Relaxed structures from a DFT study of Al at the coincidence interface of Rh(111) with N-terminated TiN(111)

They can include metastable forms and reference structures, such as a clean host or a free molecule. Learned potentials proposed many of the starting structures, and made any amorphous part.

A periodic cell (AlN52Rh95Ti39), relaxed in r2SCAN with the first 42 atoms held:
187
Lattice="10.7495 0 0 -5.3747 9.3093 0 -5.3747 3.1031 21.6533" pbc="T T T"
Ti 5.374 3.112 17.783
Ti -2.484 3.81 17.783
Ti 0.38 4.551 17.793
Ti 3.301 5.223 17.793
Ti -4.519 5.936 17.786
Ti -1.626 6.723 17.834
Ti 1.259 7.416 17.793
Ti -6.606 8.067 17.834
Ti -0.823 9.596 17.786
Ti -8.7 10.267 17.783
Ti -5.842 10.967 17.786
Ti -2.952 11.709 17.834
Ti -3.728 8.833 17.927
N 0.761 2.892 18.72
N 3.7 3.566 18.724
N -1.254 5.034 18.724
N 1.647 5.73 18.673
N -6.202 6.382 18.72
N -0.368 7.916 18.72
N 2.494 8.59 18.724
N -3.282 7.118 18.843
N -5.437 9.304 18.843
N -2.466 10.077 18.843
N -4.146 4.289 18.853
N 0.416 10.743 18.853
N -7.455 11.467 18.853
Rh -2.357 3.338 20.601
Rh 0.396 3.372 20.629
Rh 3.08 3.438 20.626
Rh -5.03 3.458 20.601
Rh -1.055 5.634 20.626
Rh -6.436 5.826 20.629
Rh -3.788 5.757 20.551
Rh -2.447 7.959 20.623
Rh 0.23 7.992 20.629
Rh -7.835 8.117 20.626
Rh -5.126 8.16 20.623
Rh -1.035 10.319 20.551
Rh -9.172 10.393 20.601
Rh -6.362 10.422 20.551
Rh -3.612 10.38 20.623
Rh 1.647 5.73 20.652
Rh 2.976 1.828 1.138
Rh 0.292 1.861 1.139
Rh 1.615 4.163 1.146
Rh -2.395 6.532 1.138
Rh 0.308 6.547 1.134
Rh 3.024 6.484 1.134
Rh 5.68 6.49 1.138
Rh -1.026 8.844 1.138
Rh 4.366 8.832 1.138
Rh 5.687 1.847 1.159
Rh 8.37 1.859 1.159
Rh 4.32 4.143 1.154
Rh -1.059 4.21 1.158
Rh 7.018 4.176 1.159
Rh -3.727 8.835 1.159
Rh 1.688 8.841 1.155
Rh -1.036 1.071 3.333
Rh 1.649 1.076 3.33
Rh 4.334 1.078 3.333
Rh 7.026 1.074 3.349
Rh -2.378 3.41 3.341
Rh 0.31 3.405 3.337
Rh 2.99 3.406 3.346
Rh 5.68 3.409 3.34
Rh -3.72 5.739 3.336
Rh -1.034 5.741 3.344
Rh 1.65 5.737 3.337
Rh 4.336 5.737 3.329
Rh -5.065 8.059 3.33
Rh -2.38 8.063 3.33
Rh 0.306 8.059 3.326
Rh 2.998 8.054 3.337
Rh -1.032 2.628 5.512
Rh 1.65 2.626 5.536
Rh 4.333 2.635 5.521
Rh 7.025 2.628 5.543
Rh -2.382 4.954 5.541
Rh 0.306 4.953 5.528
Rh 3.003 4.957 5.532
Rh 5.69 4.955 5.526
Rh -3.719 7.287 5.54
Rh -1.034 7.293 5.535
Rh 1.649 7.283 5.511
Rh 4.342 7.287 5.534
Rh -5.067 9.612 5.54
Rh -2.376 9.618 5.543
Rh 0.306 9.626 5.533
Rh 2.993 9.618 5.538
Rh 0.328 1.83 7.732
Rh 8.373 1.826 7.726
Rh 3.02 1.87 7.74
Rh -1.009 4.145 7.715
Rh -3.684 4.203 7.733
Rh 1.666 4.183 7.715
Rh 4.361 4.213 7.712
Rh -5.052 6.535 7.73
Rh -2.358 6.505 7.733
Rh 0.312 6.503 7.708
Rh 2.985 6.525 7.713
Rh -3.718 8.843 7.71
Rh -1.054 8.844 7.736
Rh 1.609 8.844 7.715
Rh 4.323 8.832 7.725
Rh 5.673 1.87 7.773
Rh -2.354 3.297 9.892
Rh 0.384 3.339 9.892
Rh 3.087 3.466 9.886
Rh 5.764 3.524 9.907
Rh -1.007 5.633 9.895
Rh 1.656 5.74 9.868
Rh 4.353 5.834 9.897
Rh -2.416 8.016 9.918
Rh 0.209 8.018 9.893
Rh -5.093 8.134 9.915
Rh 2.896 8.117 9.882
Rh -3.64 10.383 9.914
Al 1.586 10.383 9.91
Rh -3.659 5.722 9.962
Rh -6.474 10.348 9.962
Rh -0.955 10.455 10.031
N 0.44 10.681 11.628
N -2.073 2.133 11.663
N -4.181 4.341 11.694
N -3.314 7.168 11.665
N -5.382 9.301 11.67
N -2.499 10.014 11.666
N 0.794 2.863 11.79
N 3.663 3.545 11.801
N -1.261 5.069 11.797
N 1.643 5.728 11.845
N 4.539 6.429 11.796
N -0.411 7.886 11.803
N 2.495 8.592 11.799
Ti 4.131 1.861 12.71
Ti 7.017 2.648 12.651
Ti -0.862 3.377 12.671
Ti 2.03 4.039 12.726
Ti 4.912 4.742 12.694
Ti -2.941 5.52 12.737
Ti -0.014 6.224 12.728
Ti 2.903 6.918 12.72
Ti -4.977 7.649 12.733
Ti -2.089 8.343 12.739
Ti 0.85 9.038 12.732
Ti -7 9.796 12.735
Ti -4.133 10.498 12.733
N 5.366 3.094 14.021
N -2.499 3.814 14.018
N 2.054 10.272 14.034
N 2.468 2.374 14.06
N 0.395 4.529 14.078
N 3.298 5.251 14.082
N -4.554 5.977 14.057
N -1.673 6.691 14.069
N 1.23 7.4 14.086
N -6.617 8.119 14.064
N -3.731 8.831 14.059
N -0.847 9.555 14.05
N -5.798 10.971 14.05
Ti -4.149 4.282 15.24
Ti 0.418 10.746 15.238
Ti -7.464 11.466 15.236
Ti 0.795 2.847 15.26
Ti 3.718 3.552 15.254
Ti -1.283 5.014 15.25
Ti 1.642 5.734 15.257
Ti -6.188 6.435 15.261
Ti -3.314 7.177 15.289
Ti -0.43 7.9 15.269
Ti 2.492 8.617 15.263
Ti -5.373 9.297 15.287
Ti -2.504 10.022 15.281
N 2.055 4.053 16.43
N -0.014 6.209 16.434
N 2.89 6.922 16.434
N -3.73 2.627 16.462
N -0.846 3.338 16.453
N 4.959 4.767 16.453
N -2.909 5.483 16.466
N -4.963 7.644 16.499
N -2.086 8.359 16.499
N 0.819 9.082 16.455
N -7.04 9.795 16.468
N -4.143 10.495 16.496
N -1.242 11.22 16.465

A periodic cell (AlN52Rh95Ti39), relaxed in r2SCAN with the first 42 atoms held:
187
Lattice="10.7495 0 0 -5.3747 9.3093 0 -5.3747 3.1031 21.6533" pbc="T T T"
Ti 5.374 3.112 17.783
Ti -2.484 3.81 17.783
Ti 0.38 4.551 17.793
Ti 3.301 5.223 17.793
Ti -4.519 5.936 17.786
Ti -1.626 6.723 17.834
Ti 1.259 7.416 17.793
Ti -6.606 8.067 17.834
Ti -0.823 9.596 17.786
Ti -8.7 10.267 17.783
Ti -5.842 10.967 17.786
Ti -2.952 11.709 17.834
Ti -3.728 8.833 17.927
N 0.761 2.892 18.72
N 3.7 3.566 18.724
N -1.254 5.034 18.724
N 1.647 5.73 18.673
N -6.202 6.382 18.72
N -0.368 7.916 18.72
N 2.494 8.59 18.724
N -3.282 7.118 18.843
N -5.437 9.304 18.843
N -2.466 10.077 18.843
N -4.146 4.289 18.853
N 0.416 10.743 18.853
N -7.455 11.467 18.853
Rh -2.357 3.338 20.601
Rh 0.396 3.372 20.629
Rh 3.08 3.438 20.626
Rh -5.03 3.458 20.601
Rh -1.055 5.634 20.626
Rh -6.436 5.826 20.629
Rh -3.788 5.757 20.551
Rh -2.447 7.959 20.623
Rh 0.23 7.992 20.629
Rh -7.835 8.117 20.626
Rh -5.126 8.16 20.623
Rh -1.035 10.319 20.551
Rh -9.172 10.393 20.601
Rh -6.362 10.422 20.551
Rh -3.612 10.38 20.623
Rh 1.647 5.73 20.652
Rh 2.977 1.822 1.139
Rh 0.29 1.855 1.138
Rh 1.611 4.156 1.134
Rh -2.397 6.527 1.137
Rh 0.308 6.542 1.132
Rh 3.025 6.476 1.132
Rh 5.68 6.485 1.137
Rh -1.026 8.839 1.139
Rh 4.366 8.826 1.137
Rh 5.686 1.839 1.167
Rh 8.368 1.853 1.16
Rh 4.323 4.134 1.158
Rh -1.064 4.204 1.155
Rh 7.016 4.169 1.161
Rh -3.728 8.83 1.16
Rh 1.687 8.834 1.153
Rh -1.035 1.062 3.333
Rh 1.644 1.068 3.329
Rh 4.33 1.071 3.341
Rh 7.029 1.061 3.349
Rh -2.375 3.399 3.344
Rh 0.309 3.398 3.331
Rh 2.982 3.398 3.344
Rh -3.719 5.728 3.331
Rh -1.033 5.729 3.341
Rh 1.649 5.723 3.33
Rh 4.333 5.725 3.324
Rh -5.066 8.049 3.333
Rh 0.306 8.045 3.325
Rh 2.997 8.041 3.336
Rh -2.38 8.053 3.325
Rh 5.676 3.4 3.354
Rh -1.042 2.603 5.53
Rh 1.645 2.608 5.536
Rh 4.339 2.615 5.545
Rh 7.024 2.612 5.539
Rh -2.383 4.939 5.535
Rh 0.303 4.939 5.525
Rh 3 4.944 5.525
Rh 5.689 4.938 5.519
Rh -3.72 7.276 5.531
Rh -1.04 7.28 5.53
Rh 1.65 7.28 5.521
Rh 4.346 7.273 5.53
Rh -5.071 9.591 5.544
Rh -2.378 9.605 5.525
Rh 0.301 9.606 5.527
Rh 2.987 9.604 5.53
Rh 0.319 1.804 7.73
Rh 8.377 1.783 7.749
Rh 2.989 1.853 7.73
Rh 5.65 1.86 7.742
Rh -1.016 4.128 7.716
Rh -3.682 4.166 7.73
Rh 1.66 4.167 7.712
Rh 4.358 4.212 7.719
Rh -2.369 6.482 7.718
Rh 0.306 6.488 7.707
Rh 2.993 6.501 7.703
Rh 5.705 6.507 7.701
Rh -3.741 8.808 7.725
Rh -1.08 8.82 7.73
Rh 1.612 8.817 7.705
Rh 4.341 8.801 7.758
Rh -2.317 3.273 9.905
Rh 0.382 3.327 9.893
Rh 3.071 3.461 9.891
Rh 5.746 3.492 9.896
Rh -1.017 5.621 9.887
Rh -3.655 5.675 9.939
Rh 1.661 5.717 9.865
Rh 4.385 5.889 9.884
Rh -2.442 7.975 9.906
Rh 0.215 8.01 9.894
Rh 2.866 8.07 9.88
Rh -3.663 10.355 9.923
Rh 1.531 10.369 9.903
Al -5.055 8.081 9.987
Rh -6.422 10.27 10.007
Rh -1.058 10.434 9.956
N -5.377 9.25 11.64
N -2.02 2.162 11.686
N -4.178 4.353 11.675
N -3.373 7.2 11.662
N -2.503 10.033 11.669
N 0.385 10.701 11.679
N 0.797 2.869 11.796
N 3.663 3.556 11.797
N -1.26 5.085 11.798
N 1.648 5.738 11.843
N 4.583 6.469 11.802
N -0.415 7.9 11.792
N 2.534 8.576 11.791
Ti 7.02 2.635 12.595
Ti 4.115 1.87 12.728
Ti -0.854 3.401 12.685
Ti 2.032 4.049 12.723
Ti 4.914 4.753 12.678
Ti -2.944 5.538 12.717
Ti -0.01 6.244 12.724
Ti 2.919 6.918 12.716
Ti -2.087 8.355 12.731
Ti 0.865 9.067 12.687
Ti -6.998 9.809 12.741
Ti -4.134 10.506 12.73
Ti -4.968 7.653 12.846
N 5.373 3.107 14.018
N -2.497 3.823 14.019
N 2.059 10.279 14.016
N 2.468 2.381 14.062
N 0.4 4.541 14.082
N 3.305 5.256 14.08
N -4.548 5.977 14.065
N -1.675 6.701 14.061
N 1.234 7.41 14.081
N -6.62 8.129 14.079
N -3.724 8.847 14.069
N -0.844 9.555 14.051
N -5.791 10.975 14.052
Ti -4.15 4.296 15.223
Ti 0.425 10.751 15.23
Ti -7.464 11.479 15.232
Ti 0.795 2.855 15.261
Ti 3.716 3.556 15.255
Ti -1.274 5.03 15.255
Ti 1.645 5.735 15.255
Ti -6.19 6.438 15.274
Ti -3.305 7.185 15.3
Ti -0.426 7.91 15.259
Ti 2.499 8.613 15.253
Ti -5.372 9.307 15.3
Ti -2.509 10.023 15.282
N 2.057 4.057 16.432
N -0.011 6.215 16.432
N 2.888 6.926 16.437
N -3.73 2.63 16.457
N -0.848 3.345 16.451
N 4.962 4.766 16.454
N -2.906 5.486 16.466
N -4.961 7.648 16.504
N -2.079 8.364 16.501
N 0.82 9.088 16.45
N -7.043 9.802 16.466
N -4.143 10.5 16.501
N -1.237 11.223 16.462

A periodic cell (AlN52Rh95Ti39), relaxed in r2SCAN with the first 42 atoms held:
187
Lattice="10.7495 0 0 -5.3747 9.3093 0 -5.3747 3.1031 21.6533" pbc="T T T"
Ti 5.374 3.112 17.783
Ti -2.484 3.81 17.783
Ti 0.38 4.551 17.793
Ti 3.301 5.223 17.793
Ti -4.519 5.936 17.786
Ti -1.626 6.723 17.834
Ti 1.259 7.416 17.793
Ti -6.606 8.067 17.834
Ti -0.823 9.596 17.786
Ti -8.7 10.267 17.783
Ti -5.842 10.967 17.786
Ti -2.952 11.709 17.834
Ti -3.728 8.833 17.927
N 0.761 2.892 18.72
N 3.7 3.566 18.724
N -1.254 5.034 18.724
N 1.647 5.73 18.673
N -6.202 6.382 18.72
N -0.368 7.916 18.72
N 2.494 8.59 18.724
N -3.282 7.118 18.843
N -5.437 9.304 18.843
N -2.466 10.077 18.843
N -4.146 4.289 18.853
N 0.416 10.743 18.853
N -7.455 11.467 18.853
Rh -2.357 3.338 20.601
Rh 0.396 3.372 20.629
Rh 3.08 3.438 20.626
Rh -5.03 3.458 20.601
Rh -1.055 5.634 20.626
Rh -6.436 5.826 20.629
Rh -3.788 5.757 20.551
Rh -2.447 7.959 20.623
Rh 0.23 7.992 20.629
Rh -7.835 8.117 20.626
Rh -5.126 8.16 20.623
Rh -1.035 10.319 20.551
Rh -9.172 10.393 20.601
Rh -6.362 10.422 20.551
Rh -3.612 10.38 20.623
Rh 1.647 5.73 20.652
Rh 2.976 1.824 1.137
Rh 0.29 1.858 1.139
Rh 1.611 4.16 1.135
Rh -2.395 6.528 1.136
Rh 0.308 6.544 1.131
Rh 3.025 6.48 1.132
Rh 5.681 6.486 1.138
Rh -1.025 8.84 1.137
Rh 4.365 8.829 1.137
Rh 5.686 1.844 1.157
Rh 8.37 1.856 1.16
Rh 4.321 4.139 1.153
Rh -1.063 4.207 1.162
Rh 7.018 4.172 1.159
Rh -3.727 8.832 1.157
Rh 1.689 8.837 1.153
Rh -1.036 1.062 3.338
Rh 1.649 1.069 3.324
Rh 4.332 1.074 3.336
Rh 7.025 1.065 3.341
Rh 0.312 3.398 3.336
Rh 2.987 3.403 3.334
Rh 5.677 3.403 3.336
Rh -3.718 5.733 3.332
Rh -1.031 5.733 3.343
Rh 1.651 5.73 3.328
Rh 4.335 5.732 3.326
Rh 2.997 8.048 3.34
Rh -5.066 8.053 3.328
Rh -2.38 8.057 3.323
Rh 0.308 8.051 3.323
Rh -2.378 3.398 3.351
Rh -1.039 2.614 5.53
Rh 1.644 2.62 5.52
Rh 4.342 2.623 5.525
Rh 7.03 2.627 5.527
Rh -2.378 4.948 5.537
Rh 0.306 4.943 5.526
Rh 3 4.949 5.521
Rh 5.693 4.951 5.519
Rh -3.717 7.28 5.535
Rh -1.036 7.277 5.519
Rh 1.648 7.283 5.522
Rh 4.345 7.278 5.533
Rh -5.064 9.604 5.54
Rh -2.377 9.605 5.532
Rh 0.301 9.613 5.525
Rh 2.992 9.61 5.545
Rh 0.333 1.816 7.739
Rh 8.356 1.802 7.747
Rh 3.015 1.861 7.719
Rh 5.646 1.88 7.722
Rh -1.006 4.133 7.719
Rh -3.676 4.189 7.722
Rh 1.665 4.169 7.709
Rh 4.356 4.217 7.699
Rh -5.045 6.532 7.726
Rh -2.357 6.492 7.721
Rh 0.303 6.495 7.704
Rh 2.984 6.511 7.71
Rh -3.714 8.832 7.702
Rh -1.064 8.85 7.743
Rh 1.604 8.832 7.713
Rh 4.324 8.827 7.733
Rh -2.347 3.284 9.899
Rh 0.405 3.325 9.89
Rh 3.117 3.442 9.869
Rh 5.736 3.522 9.863
Rh -1.016 5.625 9.89
Rh -3.666 5.691 9.948
Rh 1.653 5.721 9.87
Rh 4.355 5.826 9.891
Rh -2.425 7.974 9.91
Rh 0.207 8.01 9.883
Rh -5.086 8.129 9.916
Rh 2.893 8.098 9.886
Rh -3.591 10.363 9.914
Rh 1.422 10.386 9.92
Rh -6.468 10.345 9.969
Al -1.079 10.369 10.088
N -2.022 2.148 11.669
N -4.173 4.329 11.684
N -3.305 7.177 11.677
N -5.364 9.302 11.664
N -2.445 10.051 11.672
N 0.318 10.706 11.683
N 0.805 2.865 11.794
N 3.676 3.524 11.807
N -1.251 5.074 11.796
N 1.648 5.732 11.844
N 4.547 6.426 11.792
N -0.405 7.905 11.797
N 2.525 8.579 11.794
Ti 7.018 2.619 12.582
Ti -0.849 3.388 12.684
Ti 2.043 4.044 12.713
Ti 4.918 4.737 12.68
Ti -2.934 5.522 12.734
Ti -0.006 6.234 12.729
Ti 2.913 6.918 12.724
Ti -4.967 7.649 12.732
Ti -2.074 8.339 12.744
Ti 0.865 9.06 12.691
Ti -6.985 9.801 12.732
Ti -4.114 10.499 12.714
Ti 4.12 1.881 12.843
N 5.379 3.103 14.033
N -2.495 3.813 14.014
N 2.06 10.277 14.018
N 2.463 2.378 14.078
N 0.403 4.538 14.081
N 3.304 5.248 14.082
N -4.548 5.977 14.054
N -1.67 6.693 14.065
N 1.236 7.408 14.081
N -6.608 8.121 14.063
N -3.725 8.836 14.058
N -0.839 9.542 14.074
N -5.79 10.974 14.052
Ti -4.151 4.277 15.225
Ti 0.43 10.744 15.247
Ti -7.458 11.472 15.232
Ti 0.804 2.847 15.252
Ti 3.718 3.562 15.274
Ti -1.276 5.024 15.258
Ti 1.646 5.731 15.257
Ti -6.182 6.438 15.259
Ti -3.309 7.174 15.292
Ti -0.424 7.911 15.262
Ti 2.498 8.612 15.259
Ti -5.37 9.297 15.286
Ti -2.507 10.02 15.3
N -0.847 3.34 16.45
N 2.056 4.058 16.436
N -0.01 6.208 16.433
N 2.893 6.924 16.433
N -3.724 2.627 16.463
N 4.965 4.769 16.455
N -2.905 5.483 16.465
N -4.961 7.644 16.498
N -2.084 8.357 16.502
N 0.826 9.082 16.457
N -7.038 9.797 16.463
N -4.144 10.494 16.5
N -1.239 11.22 16.471

A periodic cell (AlN52Rh95Ti39), relaxed in r2SCAN with the first 42 atoms held:
187
Lattice="10.7495 0 0 -5.3747 9.3093 0 -5.3747 3.1031 21.6533" pbc="T T T"
Ti 5.374 3.112 17.783
Ti -2.484 3.81 17.783
Ti 0.38 4.551 17.793
Ti 3.301 5.223 17.793
Ti -4.519 5.936 17.786
Ti -1.626 6.723 17.834
Ti 1.259 7.416 17.793
Ti -6.606 8.067 17.834
Ti -0.823 9.596 17.786
Ti -8.7 10.267 17.783
Ti -5.842 10.967 17.786
Ti -2.952 11.709 17.834
Ti -3.728 8.833 17.927
N 0.761 2.892 18.72
N 3.7 3.566 18.724
N -1.254 5.034 18.724
N 1.647 5.73 18.673
N -6.202 6.382 18.72
N -0.368 7.916 18.72
N 2.494 8.59 18.724
N -3.282 7.118 18.843
N -5.437 9.304 18.843
N -2.466 10.077 18.843
N -4.146 4.289 18.853
N 0.416 10.743 18.853
N -7.455 11.467 18.853
Rh -2.357 3.338 20.601
Rh 0.396 3.372 20.629
Rh 3.08 3.438 20.626
Rh -5.03 3.458 20.601
Rh -1.055 5.634 20.626
Rh -6.436 5.826 20.629
Rh -3.788 5.757 20.551
Rh -2.447 7.959 20.623
Rh 0.23 7.992 20.629
Rh -7.835 8.117 20.626
Rh -5.126 8.16 20.623
Rh -1.035 10.319 20.551
Rh -9.172 10.393 20.601
Rh -6.362 10.422 20.551
Rh -3.612 10.38 20.623
Rh 1.647 5.73 20.652
Rh 2.97 1.827 1.136
Rh 0.288 1.859 1.136
Rh 1.608 4.162 1.134
Rh -2.398 6.533 1.136
Rh 0.306 6.547 1.133
Rh 3.022 6.481 1.133
Rh 5.676 6.49 1.136
Rh -1.029 8.841 1.137
Rh 4.363 8.829 1.136
Rh 5.68 1.845 1.163
Rh 8.369 1.856 1.163
Rh 4.316 4.141 1.155
Rh -1.064 4.211 1.155
Rh 7.014 4.178 1.163
Rh -3.73 8.834 1.165
Rh 1.685 8.837 1.155
Rh -1.043 1.073 3.325
Rh 1.643 1.072 3.333
Rh 4.33 1.079 3.324
Rh 7.021 1.07 3.344
Rh -2.381 3.408 3.343
Rh 0.306 3.404 3.331
Rh 2.982 3.402 3.344
Rh 5.671 3.405 3.343
Rh -3.726 5.732 3.325
Rh -1.04 5.739 3.344
Rh 1.646 5.731 3.332
Rh 4.332 5.734 3.33
Rh -5.068 8.058 3.333
Rh -2.388 8.062 3.334
Rh 0.3 8.054 3.33
Rh 2.994 8.052 3.344
Rh -1.048 2.616 5.524
Rh 1.639 2.614 5.535
Rh 4.335 2.621 5.536
Rh 7.019 2.627 5.539
Rh 0.293 4.95 5.527
Rh -2.394 4.954 5.536
Rh 2.996 4.95 5.526
Rh 5.688 4.955 5.524
Rh -1.05 7.294 5.535
Rh 1.646 7.291 5.527
Rh 4.346 7.283 5.535
Rh 0.294 9.62 5.525
Rh 2.992 9.617 5.537
Rh -3.728 7.29 5.551
Rh -5.067 9.603 5.551
Rh -2.395 9.607 5.551
Rh 0.316 1.821 7.727
Rh 8.362 1.808 7.733
Rh 2.984 1.865 7.727
Rh 5.637 1.876 7.733
Rh -3.691 4.202 7.733
Rh -1.019 4.152 7.713
Rh 1.65 4.18 7.709
Rh 4.345 4.216 7.713
Rh -5.052 6.536 7.728
Rh -2.373 6.504 7.728
Rh 0.298 6.503 7.709
Rh 2.986 6.512 7.709
Rh -1.077 8.836 7.727
Rh 1.608 8.828 7.714
Rh 4.325 8.826 7.727
Al -3.73 8.835 7.783
Rh -2.328 3.298 9.893
Rh 0.38 3.346 9.893
Rh 3.059 3.473 9.893
Rh 5.738 3.508 9.892
Rh -1.016 5.636 9.895
Rh 1.646 5.731 9.863
Rh 4.344 5.829 9.894
Rh -2.419 8.009 9.908
Rh 0.211 8.019 9.895
Rh -5.102 8.115 9.908
Rh 2.893 8.084 9.894
Rh -3.669 10.383 9.908
Rh 1.523 10.39 9.895
Rh -3.666 5.715 9.962
Rh -6.463 10.341 9.957
Rh -1.061 10.447 9.955
N -2.021 2.158 11.68
N -4.176 4.342 11.679
N -3.321 7.174 11.663
N -5.369 9.311 11.664
N -2.494 10.017 11.664
N 0.387 10.694 11.681
N 0.795 2.872 11.798
N 3.663 3.543 11.801
N -1.257 5.079 11.801
N 1.646 5.731 11.847
N 4.547 6.424 11.799
N -0.404 7.898 11.799
N 2.534 8.572 11.802
Ti 7.022 2.628 12.597
Ti 4.115 1.862 12.729
Ti -0.851 3.395 12.688
Ti 2.033 4.043 12.725
Ti 4.918 4.736 12.687
Ti -2.939 5.526 12.73
Ti -0.009 6.24 12.727
Ti 2.914 6.91 12.727
Ti -4.972 7.652 12.736
Ti -2.085 8.349 12.736
Ti 0.871 9.063 12.688
Ti -6.988 9.805 12.729
Ti -4.131 10.5 12.736
N 5.375 3.101 14.023
N -2.496 3.817 14.022
N 2.061 10.276 14.023
N 2.47 2.376 14.066
N 0.401 4.536 14.086
N 3.303 5.249 14.087
N -4.55 5.978 14.055
N -1.67 6.694 14.066
N 1.235 7.405 14.087
N -6.609 8.121 14.067
N -3.728 8.833 14.059
N -0.844 9.55 14.056
N -5.79 10.973 14.056
Ti -4.146 4.282 15.232
Ti 0.422 10.748 15.232
Ti -7.461 11.472 15.232
Ti 0.798 2.849 15.264
Ti 3.719 3.553 15.258
Ti -1.274 5.025 15.258
Ti 1.647 5.73 15.261
Ti -6.183 6.436 15.263
Ti -3.31 7.18 15.288
Ti -0.425 7.907 15.263
Ti 2.496 8.614 15.257
Ti -5.369 9.298 15.287
Ti -2.505 10.023 15.288
N 2.058 4.055 16.435
N -0.011 6.212 16.434
N 2.893 6.925 16.434
N -3.728 2.627 16.459
N -0.847 3.34 16.453
N 4.963 4.767 16.453
N -2.907 5.484 16.465
N -4.961 7.644 16.499
N -2.082 8.36 16.499
N 0.823 9.084 16.452
N -7.041 9.797 16.465
N -4.143 10.495 16.499
N -1.238 11.22 16.465
